Relaxed structures from a DFT study of one HF molecule in organosilicate glass (SiCOH) with one methyl group to three Si (modelled as Si30C10O55H30)

They can include metastable forms, forms that only their symmetry keeps from distorting, and reference structures, such as a clean host or a free molecule. Many lattices were held, and may come from another functional. Learned potentials proposed many of the starting structures, and made any amorphous part.

A cell of the film with one added HF (10 C, 1 F, 31 H, 55 O and 30 Si atoms), relaxed in r2SCAN+rVV10:
127
Lattice="11.9381 -0.1924 -0.2767 -0.1928 12.2302 -0.2485 -0.2786 -0.251 11.684" pbc="T T T"
Si 3.566 7.65 -0.208
C 9.129 9.717 -0.216
O 3.026 9.171 -0.093
O 1.327 11.139 0.006
O 3.362 4.11 0.071
O 5.869 3.253 0.223
O 2.405 6.591 0.173
Si 7.422 10.195 0.243
H -0.003 1.52 0.385
Si 4.314 2.829 0.381
Si 2.179 5.051 0.646
O 7.933 4.816 0.688
H 9.757 9.721 0.677
O 10.533 5.116 0.813
O 4.817 7.386 0.761
O 7.391 11.622 1.046
H 1.536 2 1.099
C 0.629 1.415 1.269
O 6.803 9.079 1.252
Si 0.884 11.902 1.359
H 9.526 2.224 1.583
H 11.729 7.685 1.577
Si 9.214 4.673 1.673
O 11.577 10.865 1.717
Si 5.786 8.001 1.877
O 4.114 2.473 1.974
H 0.111 1.844 2.132
H 1.428 8.444 2.236
C 9.433 2.986 2.365
C 1.989 4.935 2.47
O 6.622 6.789 2.513
O 2.076 11.86 2.493
Si 6.835 -0.147 2.642
O 6.45 1.41 2.554
C 0.411 8.336 2.632
O 5.266 11.245 2.625
H 1.83 3.898 2.781
H 1.138 5.533 2.809
O 9 5.732 2.895
Si 11.67 9.758 2.911
H 8.58 2.71 2.992
H 10.333 2.946 2.988
H 2.888 5.304 2.977
O 4.871 8.673 3.036
Si 5.229 2.303 3.125
O 10.152 9.594 3.444
O 5.861 3.735 3.548
H 0.462 7.653 3.488
Si 7.767 6.508 3.606
Si 4.844 10.127 3.729
O 7.593 11.842 3.688
Si 2.092 11.39 4.052
O 8.298 7.886 4.232
O 3.371 10.424 4.294
O 0.714 10.591 4.346
O 4.595 1.636 4.454
Si 9.38 8.979 4.711
O 7.108 5.65 4.811
O 5.951 10.183 4.923
Si 6.249 4.305 5.012
Si 7.303 11.081 5.088
H 10.165 5.202 5.213
O 2.42 0.436 5.299
O 8.573 10.165 5.454
O 10.46 8.328 5.699
Si 3.717 1.278 5.769
O 7.189 3.195 5.776
O 4.866 4.604 5.818
C 10.115 5.522 6.258
O 7.253 -0.093 6.529
O 3.279 2.631 6.541
H 9.062 5.639 6.531
O 0.688 7.083 6.452
Si 11.032 7.083 6.551
O 4.615 0.353 6.749
Si 3.719 4.147 6.886
H 10.53 4.716 6.875
O 2.395 5.081 6.854
H 7.424 9.016 7.275
Si 7.385 3.057 7.387
Si 1.858 6.509 7.416
Si 6.044 0.375 7.507
O 3.14 7.51 7.462
O 6.361 1.909 7.923
O 6.983 4.522 7.941
O 8.86 2.736 7.973
O 10.934 7.523 8.123
O 5.58 6.675 8.25
C 7.628 9.348 8.296
H 2.218 9.762 8.326
H 8.501 10.005 8.269
O 4.385 4.301 8.367
Si 4.333 7.675 8.548
O 5.814 11.628 8.537
O 4.831 9.196 8.559
Si 5.735 5.141 8.747
H 1.259 11.151 8.847
O 1.189 6.417 8.911
H 7.897 8.453 8.867
Si 6.113 10.095 9.019
C 2.077 10.479 9.138
H 2.983 11.083 9.214
H 8.874 0.152 9.442
H 10.591 0.603 9.552
Si 9.107 2.554 9.596
Si -0.032 7.264 9.617
C 9.59 0.819 9.937
H 3.825 1.459 9.928
F 0.858 2.246 9.889
O 3.759 7.164 9.961
O 10.202 3.641 10.106
O 7.699 2.9 10.345
O 6.07 5.023 10.319
O 11.081 6.124 10.351
O 0.447 8.568 10.43
H 0.792 2.991 10.476
O 6.16 10.099 10.641
Si 1.587 9.706 10.731
H 9.307 10.15 10.746
H 9.564 0.594 11.008
C 3.673 1.158 10.971
H 8.873 8.458 11.04
H 2.644 0.803 11.056
Si 10.969 4.684 11.06
H 4.359 0.332 11.192
Si 6.757 3.868 11.237
O 0.534 4.277 11.561

A cell of the film with one added HF (10 C, 1 F, 31 H, 55 O and 30 Si atoms), relaxed in r2SCAN+rVV10:
127
Lattice="11.9381 -0.1924 -0.2767 -0.1928 12.2302 -0.2485 -0.2786 -0.251 11.684" pbc="T T T"
Si 3.605 7.651 -0.198
C 9.159 9.891 -0.196
O 3.05 9.168 -0.105
O 5.803 3.038 -0.047
O 3.371 4.119 0.049
O 1.345 11.129 0.013
O 0.787 4.573 0.092
O 2.46 6.596 0.218
H 0.098 1.53 0.308
Si 4.238 2.771 0.296
Si 7.428 10.274 0.25
O 10.325 5.035 0.687
Si 2.215 5.059 0.704
O 4.894 7.435 0.733
H 9.785 10.004 0.691
O 7.728 4.625 0.819
O 7.364 11.723 1.026
H 1.514 2.035 1.233
C 0.622 1.406 1.259
O 6.818 9.215 1.328
Si 0.894 11.897 1.362
H 11.697 7.693 1.546
H 9.473 2.144 1.67
Si 9.116 4.589 1.677
O 11.594 10.858 1.726
O 4.144 2.444 1.902
Si 5.821 8.079 1.871
H -0.021 1.786 2.059
H 1.41 8.393 2.228
C 9.445 2.942 2.42
C 2.207 4.96 2.542
O 6.652 6.876 2.526
O 2.076 11.875 2.506
O 6.477 1.467 2.617
C 0.387 8.312 2.613
O 5.257 11.315 2.649
Si 6.84 -0.1 2.652
H 10.406 2.954 2.946
H 2.048 3.932 2.883
O 8.957 5.685 2.874
Si 11.677 9.74 2.909
H 3.162 5.307 2.953
H 1.413 5.587 2.957
O 4.844 8.722 3.001
Si 5.204 2.326 3.108
H 8.668 2.682 3.146
O 5.785 3.776 3.545
H 0.408 7.613 3.458
O 10.162 9.591 3.45
Si 7.774 6.509 3.612
Si 4.845 10.161 3.721
O 7.616 11.839 3.677
Si 2.089 11.391 4.061
O 8.375 7.835 4.285
O 3.382 10.452 4.313
O 0.726 10.565 4.344
O 4.519 1.673 4.419
Si 9.414 8.977 4.732
O 7.076 5.658 4.803
O 5.967 10.178 4.904
Si 6.216 4.317 5.007
Si 7.319 11.074 5.073
H 10.165 5.267 5.199
O 2.394 0.434 5.319
O 8.581 10.157 5.454
O 10.515 8.381 5.734
Si 3.697 1.284 5.756
O 7.163 3.195 5.754
O 4.854 4.605 5.852
C 10.109 5.574 6.249
O 7.266 -0.098 6.514
H 9.054 5.706 6.513
O 0.707 7.084 6.478
O 3.26 2.62 6.562
Si 11.053 7.112 6.574
O 4.634 0.369 6.708
Si 3.708 4.132 6.91
H 10.501 4.752 6.859
O 2.388 5.067 6.901
H 7.457 9.008 7.315
Si 7.398 3.039 7.359
Si 1.87 6.51 7.447
Si 6.052 0.364 7.487
O 3.168 7.491 7.474
O 6.389 1.891 7.921
O 8.887 2.734 7.923
O 6.995 4.49 7.948
O 10.955 7.528 8.151
O 5.593 6.636 8.262
C 7.656 9.37 8.327
H 2.188 9.66 8.338
H 8.51 10.049 8.278
O 4.391 4.255 8.392
O 5.791 11.614 8.51
Si 4.358 7.654 8.564
O 4.86 9.169 8.579
Si 5.739 5.101 8.736
H 1.193 11.038 8.802
O 1.211 6.43 8.943
H 7.94 8.502 8.931
Si 6.125 10.097 9.035
C 2.031 10.406 9.121
H 2.924 11.032 9.166
H 8.796 0.15 9.438
H 10.535 0.482 9.411
Si 9.182 2.54 9.539
Si -0.033 7.242 9.651
C 9.585 0.78 9.864
H 3.645 1.374 9.881
O 10.357 3.547 10.021
O 3.785 7.13 9.971
O 7.811 2.931 10.335
O 6.099 4.982 10.33
O 11.083 6.067 10.345
O 0.43 8.534 10.498
Si 1.577 9.675 10.747
O 6.152 10.152 10.654
H 9.269 10.332 10.734
H 6.725 6.388 10.8
H 9.627 0.574 10.938
C 3.421 1.125 10.925
F 7.208 7.207 10.912
H 2.357 0.894 10.995
Si 10.978 4.627 11.061
H 8.985 8.622 11.11
H 3.991 0.224 11.181
Si 6.734 3.738 11.218

A cell of the film with one added HF (10 C, 1 F, 31 H, 55 O and 30 Si atoms), relaxed in r2SCAN+rVV10:
127
Lattice="11.9381 -0.1924 -0.2767 -0.1928 12.2302 -0.2485 -0.2786 -0.251 11.684" pbc="T T T"
Si 3.567 7.664 -0.173
C 9.118 9.7 -0.208
O 3.37 4.104 0.092
O 0.787 4.548 0.06
O 2.422 6.571 0.125
O 2.987 9.154 0.088
O 1.218 11.084 0.055
H 0.317 1.63 0.161
O 5.853 3.138 0.192
Si 7.399 10.162 0.227
Si 4.282 2.804 0.409
Si 2.2 5.059 0.685
O 10.412 5.157 0.743
H 9.735 9.768 0.689
O 7.815 4.791 0.769
O 4.838 7.338 0.754
O 7.348 11.603 1.005
C 0.674 1.481 1.183
H 1.586 2.069 1.31
H 11.593 7.903 1.28
O 6.794 9.057 1.256
Si 0.824 11.959 1.354
H 9.477 2.225 1.545
Si 9.164 4.673 1.666
O 11.456 11.033 1.737
H -0.072 1.891 1.869
Si 5.779 7.975 1.883
O 4.106 2.472 2.01
H 1.301 8.525 2.059
C 9.431 2.983 2.336
C 0.263 8.438 2.401
Si 6.618 12.052 2.366
C 2.167 5.042 2.526
O 2.014 11.896 2.487
O 6.44 1.383 2.555
O 6.613 6.785 2.557
O 5.235 11.225 2.596
Si 11.575 9.826 2.828
H 10.364 2.937 2.907
H 2.015 4.029 2.912
H 3.113 5.416 2.934
H 1.361 5.678 2.904
O 8.989 5.717 2.909
H 8.613 2.702 3.006
O 4.839 8.653 3.017
Si 5.23 2.276 3.146
H 0.231 7.662 3.176
O 10.086 9.608 3.421
O 5.884 3.697 3.571
Si 7.765 6.488 3.635
Si 4.805 10.11 3.7
O 7.577 11.789 3.651
Si 2.044 11.374 4.032
O 3.324 10.403 4.24
O 8.308 7.852 4.279
O 0.661 10.562 4.266
O 4.595 1.6 4.472
Si 9.369 8.98 4.713
O 7.115 5.622 4.839
O 5.91 10.171 4.899
Si 6.264 4.272 5.033
H 10.285 5.233 5.128
Si 7.27 11.059 5.064
O 2.398 0.405 5.298
O 8.539 10.149 5.458
O 10.491 8.353 5.681
Si 3.696 1.241 5.774
O 7.208 3.173 5.805
O 4.873 4.565 5.826
C 10.218 5.518 6.183
H 1.281 8.976 6.239
O 0.75 7.168 6.422
O 7.22 -0.096 6.488
O 3.253 2.603 6.537
H 9.159 5.583 6.452
Si 11.068 7.105 6.527
F 1.506 9.784 6.667
O 4.592 0.334 6.774
H 10.66 4.713 6.781
O 2.382 5.064 6.79
Si 3.703 4.12 6.868
H 7.543 9.01 7.3
Si 7.385 3.032 7.417
Si 1.896 6.496 7.384
O 3.197 7.46 7.434
Si 6.036 0.356 7.503
O 6.359 1.883 7.94
O 8.861 2.725 8.005
O 6.958 4.486 7.978
O 10.967 7.499 8.105
O 5.581 6.639 8.321
C 7.722 9.367 8.316
H 8.574 10.05 8.287
O 4.338 4.288 8.362
O 4.926 9.176 8.433
Si 4.362 7.686 8.539
H 2.528 9.847 8.524
O 5.856 11.613 8.536
Si 5.7 5.095 8.777
O 1.212 6.378 8.859
H 8.008 8.492 8.909
Si 6.165 10.073 8.989
H 1.609 11.256 8.986
C 2.33 10.517 9.356
H 10.508 0.516 9.477
H 8.775 0.171 9.606
Si 9.135 2.56 9.627
Si 0.017 7.241 9.593
H 3.253 11.044 9.599
C 9.582 0.814 9.978
H 3.773 1.365 9.991
O 3.732 7.333 9.971
O 10.28 3.613 10.087
O 11.137 6.103 10.331
O 7.748 2.928 10.397
O 6.004 4.956 10.351
O 0.531 8.552 10.369
O 6.143 10.028 10.614
H 9.286 10.107 10.726
Si 1.62 9.692 10.821
C 3.575 1.124 11.041
H 9.686 0.626 11.051
H 2.532 0.815 11.123
Si 10.994 4.677 11.076
H 8.889 8.42 11.103
H 4.21 0.272 11.312
Si 6.721 3.824 11.271

A cell of the film with one added HF (10 C, 1 F, 31 H, 55 O and 30 Si atoms), relaxed in r2SCAN+rVV10:
127
Lattice="11.9381 -0.1924 -0.2767 -0.1928 12.2302 -0.2485 -0.2786 -0.251 11.684" pbc="T T T"
C 9.169 9.766 -0.305
Si 3.585 7.682 -0.155
H 0.241 1.575 0.09
O 5.846 3.117 0.139
O 3.385 4.131 0.121
O 0.81 4.589 0.075
O 3.027 9.187 0.067
O 1.212 11.077 0.102
Si 7.458 10.205 0.182
O 2.466 6.604 0.263
Si 4.277 2.805 0.393
H 9.826 9.862 0.561
Si 2.214 5.068 0.742
O 4.934 7.408 0.672
O 7.805 4.739 0.809
O 10.404 5.101 0.762
O 7.404 11.655 0.949
C 0.597 1.481 1.118
H 1.499 2.09 1.216
O 6.896 9.1 1.238
H 11.633 7.897 1.327
Si 0.781 11.986 1.365
H 11.781 1.721 1.506
H 9.443 2.177 1.63
Si 9.16 4.634 1.7
Si 5.856 8.02 1.831
O 11.431 11.04 1.759
O 4.126 2.447 1.99
H 1.335 8.576 2.069
C 9.433 2.957 2.401
C 0.308 8.463 2.431
O 6.484 1.419 2.549
O 6.661 6.816 2.514
O 5.286 11.26 2.51
O 1.964 11.993 2.5
Si 6.865 -0.142 2.565
C 2.148 4.966 2.579
H 10.383 2.918 2.943
H 1.962 3.94 2.913
O 8.991 5.692 2.932
O 4.894 8.691 2.949
Si 11.585 9.837 2.856
H 3.096 5.295 3.021
H 1.352 5.605 2.974
Si 5.242 2.273 3.138
H 8.635 2.704 3.106
H 0.319 7.701 3.22
O 10.1 9.594 3.441
O 5.852 3.707 3.582
Si 7.77 6.495 3.63
Si 4.833 10.157 3.614
O 7.62 11.798 3.605
Si 2.043 11.402 4.019
O 3.344 10.445 4.109
O 8.321 7.845 4.292
O 0.663 10.604 4.283
O 4.61 1.579 4.458
Si 9.374 8.979 4.732
O 7.069 5.65 4.82
O 5.908 10.225 4.842
Si 6.245 4.289 5.037
Si 7.285 11.083 5.02
O 2.418 0.397 5.322
H 10.069 5.244 5.282
O 8.527 10.155 5.448
O 10.478 8.374 5.729
Si 3.72 1.232 5.771
O 7.207 3.202 5.805
O 4.868 4.574 5.857
C 10.033 5.589 6.32
O 7.245 -0.062 6.439
F 2.082 9.695 6.401
O 3.272 2.59 6.536
O 0.66 7.011 6.457
H 8.985 5.753 6.592
Si 11.02 7.113 6.58
H 2.592 8.925 6.606
O 4.621 0.336 6.771
Si 3.718 4.095 6.907
O 2.4 5.038 6.877
H 10.415 4.781 6.954
H 7.427 8.902 7.239
Si 7.399 3.052 7.415
Si 1.825 6.448 7.425
O 3.103 7.495 7.438
Si 6.073 0.357 7.48
O 6.399 1.877 7.941
O 8.881 2.759 7.998
O 6.959 4.501 7.986
O 10.983 7.555 8.154
H 8.526 9.883 8.215
O 5.501 6.617 8.308
C 7.641 9.244 8.255
O 4.364 4.224 8.4
O 4.842 9.168 8.477
H 2.292 9.849 8.488
O 5.89 11.576 8.485
Si 4.294 7.668 8.558
Si 5.697 5.085 8.795
H 7.89 8.354 8.843
O 1.19 6.364 8.924
Si 6.141 10.037 8.964
H 1.429 11.261 9.037
C 2.179 10.519 9.335
H 10.476 0.484 9.446
H 8.733 0.178 9.525
H 3.125 11.043 9.478
Si 9.149 2.557 9.618
Si -0.008 7.237 9.645
C 9.545 0.792 9.933
H 3.706 1.413 9.956
O 3.647 7.274 9.965
O 10.321 3.566 10.106
O 11.084 6.088 10.349
O 7.769 2.947 10.39
O 6.033 4.979 10.366
O 0.517 8.514 10.47
O 6.169 10.032 10.589
H 9.29 10.166 10.597
Si 1.592 9.69 10.854
H 9.617 0.576 11.003
C 3.525 1.151 11.005
H 8.942 8.481 11.02
H 2.478 0.856 11.102
Si 10.994 4.656 11.097
H 4.151 0.284 11.247
Si 6.73 3.818 11.273

A cell of the film with one added HF (10 C, 1 F, 31 H, 55 O and 30 Si atoms), relaxed in r2SCAN+rVV10:
127
Lattice="12.0068 0.1741 -0.2064 0.1736 11.9403 -0.0098 -0.2065 -0.0116 12.2432" pbc="T T T"
H 2.807 0.507 0.043
O 8.882 1.936 -0.023
C 11.246 0.351 0.101
H 2.788 9.404 0.054
O 6.752 3.487 0.244
O 8.766 8.633 0.211
O 8.784 11.258 0.216
H 11.865 1.223 0.333
Si 8.345 3.397 0.432
O 6.508 10.017 0.363
Si 3.117 4.975 0.485
Si 9.517 0.602 0.644
H 11.863 11.414 0.574
Si 8.048 9.971 0.835
Si 5.056 9.539 0.917
O 3.552 6.292 1.302
H 8.787 7.393 1.324
O 2.488 3.911 1.532
O 5.34 8.136 1.691
O 8.721 3.655 1.963
F 8.784 6.705 1.984
O 4.571 10.612 2.047
O 9.413 0.728 2.267
H 1.649 0.952 2.267
O 4.389 2.274 2.293
Si 4.548 6.923 2.394
O 8.22 9.868 2.437
O 6.823 1.228 2.733
Si 2.961 2.956 2.75
O 5.63 5.83 2.889
H 11.535 9.002 3.001
C 1.682 1.68 3.084
H 0.685 2.116 3.191
Si 8.31 1.029 3.406
Si 5.393 1.619 3.382
H 11.309 4.153 3.352
H 0.505 10.275 3.536
Si 8.892 3.852 3.558
H 10.468 5.679 3.625
O 3.683 7.464 3.648
Si 4.791 10.727 3.648
C 11.752 9.776 3.744
C 10.507 4.627 3.927
H 10.842 10.361 3.906
O 4.638 0.343 4.032
H 1.916 1.14 4.008
Si 7.814 10.19 3.974
O 3.294 3.82 4.114
O 6.204 10.07 4.104
O 8.741 2.348 4.214
O 7.658 4.689 4.158
Si 6.412 5.665 4.301
O 3.587 9.992 4.427
O 8.364 11.669 4.361
O 5.581 2.638 4.623
O 6.946 7.087 4.805
H 11.107 2.122 4.894
Si 3.37 8.445 4.89
H 10.767 4.582 4.987
O 8.479 9.166 5.025
H 11.829 0.513 5.056
Si 4.506 3.712 5.204
O 5.322 5.097 5.377
O 1.848 8.264 5.353
Si 0.347 8.858 5.517
C 11.244 1.28 5.572
H 10.259 0.86 5.794
O 11.443 7.763 5.762
Si 7.822 7.93 5.851
O 4.359 8.123 6.11
O 9.015 7.08 6.525
O 3.947 3.248 6.642
O 0.342 9.994 6.695
Si 10.581 7.057 6.919
O 1.57 2.203 6.953
O 6.83 8.445 7.011
O 3.681 0.622 7.087
O 11.03 5.508 7.122
Si 0.099 1.599 7.308
Si 3.11 2.115 7.422
Si 5.254 8.623 7.366
O 5.045 10.226 7.602
O 11.314 2.951 7.916
O 2.505 10.517 8.116
Si 0.893 10.63 8.074
Si 3.938 11.283 8.081
O 0.281 0.25 8.24
O 10.798 7.879 8.303
Si 11.181 4.487 8.381
H 4.8 6.555 8.535
H 8.152 9.248 8.737
C 4.747 7.612 8.812
O 3.23 2.336 9.024
H 5.307 4.32 9.013
H 3.705 7.834 9.07
O 9.868 4.675 9.329
O 0.302 9.77 9.315
H 6.92 3.721 9.415
O 0.477 4.772 9.458
Si 11.616 8.552 9.533
O 4.289 11.859 9.561
H 5.367 7.763 9.699
C 6.07 4.299 9.797
C 7.954 9.463 9.788
H 6.417 5.322 9.975
H 6.881 9.347 9.96
H 8.199 10.512 9.978
Si 3.667 1.341 10.26
O 0.724 7.314 10.254
O 8.823 6.809 10.565
Si 0.549 5.768 10.745
O 10.55 8.834 10.717
Si 9.655 5.43 10.757
H 1.453 0.524 10.931
Si 8.981 8.401 10.866
O 4.933 1.997 11.021
H 3.65 10.164 11.108
H 11.074 0.178 11.262
Si 5.413 3.525 11.33
O 11.139 5.791 11.331
H 3.678 8.406 11.334
C 2.268 1.071 11.415
O 1.77 5.378 11.681
H 1.87 2.026 11.774
O 8.861 4.484 11.753
O 4.146 4.357 11.913
C 3.582 9.365 11.85

A cell of the film with one added HF (10 C, 1 F, 31 H, 55 O and 30 Si atoms), relaxed in r2SCAN+rVV10:
127
Lattice="12.0068 0.1741 -0.2064 0.1736 11.9403 -0.0098 -0.2065 -0.0116 12.2432" pbc="T T T"
H 11.659 8.975 -0.104
O 8.861 1.962 -0.005
C 11.229 0.398 0.091
H 2.847 0.489 0.067
H 2.784 9.332 0.085
O 8.802 8.663 0.16
O 8.759 11.28 0.234
H 11.823 1.29 0.308
O 6.735 3.512 0.251
Si 8.327 3.422 0.44
O 6.516 9.978 0.351
Si 3.103 4.962 0.487
Si 9.502 0.618 0.648
H 11.875 11.477 0.564
F 0.258 8.905 0.833
Si 8.063 9.948 0.82
Si 5.06 9.527 0.913
O 3.554 6.277 1.296
O 2.476 3.904 1.54
O 5.324 8.134 1.716
O 8.7 3.717 1.971
O 4.593 10.623 2.032
O 9.41 0.754 2.272
H 1.634 0.949 2.26
O 4.38 2.274 2.307
Si 4.532 6.913 2.399
O 8.223 9.848 2.429
O 6.814 1.239 2.745
Si 2.947 2.949 2.758
O 5.624 5.824 2.895
H 11.525 9.045 2.985
C 1.673 1.667 3.086
H 0.675 2.1 3.204
Si 8.301 1.025 3.408
Si 5.38 1.613 3.397
H 11.292 4.148 3.38
Si 8.872 3.849 3.576
H 0.475 10.303 3.559
Si 4.794 10.716 3.635
H 10.469 5.681 3.653
O 3.664 7.428 3.661
C 11.73 9.79 3.759
C 10.487 4.625 3.948
H 10.818 10.364 3.941
O 4.634 0.329 4.038
H 1.914 1.116 4.001
Si 7.814 10.179 3.959
O 3.274 3.814 4.123
O 6.205 10.062 4.1
O 8.724 2.348 4.221
O 7.644 4.697 4.175
Si 6.385 5.661 4.318
O 3.587 9.972 4.4
O 8.361 11.659 4.353
O 5.559 2.633 4.641
O 6.934 7.085 4.805
H 11.104 2.1 4.883
Si 3.358 8.434 4.884
H 11.839 0.497 5.047
H 10.741 4.581 5.009
O 8.475 9.155 5.017
Si 4.481 3.707 5.218
O 5.298 5.092 5.39
O 1.838 8.264 5.356
Si 0.335 8.853 5.512
C 11.244 1.258 5.561
H 10.262 0.828 5.775
O 11.437 7.749 5.76
Si 7.81 7.931 5.852
O 4.349 8.122 6.108
O 9.003 7.072 6.518
O 3.919 3.259 6.659
O 0.331 9.978 6.702
Si 10.568 7.048 6.914
O 1.549 2.203 6.969
O 6.822 8.445 7.011
O 3.67 0.632 7.088
O 11.013 5.501 7.135
Si 0.081 1.584 7.305
Si 3.09 2.118 7.437
Si 5.244 8.632 7.36
O 5.041 10.238 7.58
O 11.277 2.931 7.899
O 2.504 10.522 8.108
Si 0.892 10.624 8.069
Si 3.936 11.288 8.074
O 0.265 0.238 8.241
O 10.777 7.883 8.294
Si 11.159 4.462 8.382
H 4.805 6.579 8.561
H 8.29 9.3 8.674
C 4.748 7.64 8.82
O 3.213 2.327 9.04
H 5.3 4.333 9.014
H 3.708 7.861 9.086
O 9.849 4.646 9.334
O 0.314 9.753 9.312
H 6.917 3.745 9.418
O 0.462 4.724 9.46
Si 11.645 8.524 9.499
O 4.295 11.855 9.555
H 5.375 7.81 9.699
C 8.057 9.502 9.72
C 6.062 4.315 9.801
H 6.974 9.416 9.847
H 8.323 10.54 9.943
H 6.398 5.34 9.985
O 0.743 7.272 10.199
Si 3.674 1.33 10.268
O 8.826 6.819 10.508
Si 9.639 5.436 10.743
Si 0.544 5.74 10.732
O 10.605 8.787 10.733
Si 8.991 8.403 10.845
H 1.477 0.492 10.97
O 4.948 1.993 11.01
H 3.602 10.153 11.134
H 11.051 0.222 11.251
Si 5.403 3.527 11.326
O 11.127 5.802 11.31
H 3.694 8.394 11.328
C 2.293 1.048 11.442
O 1.751 5.358 11.685
H 1.89 2 11.804
O 8.842 4.523 11.77
O 4.121 4.337 11.903
C 3.571 9.339 11.864

A cell of the film with one added HF (10 C, 1 F, 31 H, 55 O and 30 Si atoms), relaxed in r2SCAN+rVV10:
127
Lattice="12.0068 0.1741 -0.2064 0.1736 11.9403 -0.0098 -0.2065 -0.0116 12.2432" pbc="T T T"
O 8.944 2.018 -0.056
C 11.143 0.193 0.011
H 2.802 0.482 0.058
O 8.805 8.745 0.112
H 2.706 9.44 0.094
O 6.745 3.454 0.232
O 8.579 11.378 0.202
H 11.846 0.985 0.277
O 6.447 9.927 0.312
Si 8.347 3.447 0.409
H 11.652 11.186 0.437
Si 3.067 4.912 0.54
Si 9.461 0.618 0.588
F 11.902 3.336 0.773
Si 7.999 9.983 0.767
Si 5.002 9.505 0.905
H 0.773 3.471 1.182
O 3.502 6.187 1.409
O 2.372 3.833 1.571
O 5.245 8.098 1.687
O 8.676 3.737 1.95
O 4.573 10.598 2.043
O 9.4 0.757 2.216
O 4.356 2.277 2.323
H 1.589 0.928 2.368
Si 4.518 6.885 2.443
O 8.181 9.871 2.376
O 6.808 1.262 2.732
Si 2.928 2.918 2.818
O 5.654 5.836 2.919
H 11.658 8.973 2.97
C 1.678 1.632 3.202
H 11.296 4.101 3.32
Si 8.308 1.03 3.367
Si 5.381 1.617 3.399
H 0.689 2.058 3.386
Si 8.89 3.851 3.547
H 10.511 5.66 3.552
H 0.567 10.271 3.555
Si 4.803 10.706 3.641
O 3.678 7.42 3.713
C 11.818 9.747 3.728
C 10.517 4.617 3.89
Si 7.821 10.18 3.92
H 10.884 10.303 3.85
O 4.648 0.322 4.03
H 1.981 1.071 4.093
O 3.279 3.845 4.129
O 6.214 10.049 4.097
O 8.746 2.345 4.183
O 7.672 4.69 4.187
Si 6.421 5.662 4.339
O 8.368 11.662 4.31
O 3.604 9.97 4.428
O 5.545 2.634 4.649
O 6.974 7.077 4.837
H 11.051 2.116 4.937
H 10.783 4.607 4.949
Si 3.393 8.437 4.936
O 8.512 9.152 4.957
H 11.775 0.506 5.079
Si 4.488 3.725 5.23
O 5.323 5.097 5.402
O 1.88 8.27 5.427
Si 0.365 8.843 5.525
C 11.202 1.272 5.609
O 11.469 7.732 5.74
H 10.221 0.853 5.847
Si 7.863 7.956 5.846
O 4.403 8.131 6.143
O 9.051 7.118 6.543
O 3.907 3.295 6.667
O 0.303 9.986 6.695
Si 10.62 7.048 6.923
O 1.544 2.208 6.959
O 6.882 8.512 6.993
O 3.695 0.674 7.069
O 11.03 5.487 7.13
Si 0.081 1.591 7.331
Si 3.083 2.141 7.435
Si 5.311 8.685 7.368
O 5.088 10.293 7.545
O 11.298 2.937 7.948
O 2.531 10.525 8
Si 0.918 10.622 8.049
Si 3.95 11.312 8.03
O 0.295 0.236 8.25
O 10.896 7.866 8.294
Si 11.166 4.477 8.404
H 4.93 6.665 8.642
H 8.343 9.371 8.631
C 4.838 7.732 8.861
O 3.192 2.333 9.041
H 5.168 4.387 9.081
H 3.787 7.93 9.103
O 9.852 4.682 9.344
O 0.412 9.743 9.312
H 6.796 3.772 9.394
O 0.464 4.757 9.484
Si 11.703 8.538 9.533
O 4.257 11.848 9.534
H 5.448 7.955 9.741
C 8.116 9.583 9.676
C 5.961 4.331 9.833
H 7.032 9.53 9.806
H 8.411 10.616 9.891
H 6.317 5.344 10.048
Si 3.636 1.316 10.26
O 0.795 7.288 10.274
O 8.839 6.887 10.479
Si 9.626 5.494 10.74
O 10.635 8.842 10.7
Si 0.536 5.755 10.768
Si 9.04 8.476 10.808
H 1.45 0.436 10.945
O 4.908 1.961 11.022
H 3.568 10.144 11.116
H 11.121 12.006 11.155
O 11.109 5.848 11.324
C 2.245 1.02 11.419
Si 5.373 3.487 11.356
H 3.541 8.392 11.362
O 1.719 5.32 11.745
H 1.803 1.963 11.757
O 8.779 4.604 11.752
C 3.489 9.358 11.871
O 4.094 4.263 12.004
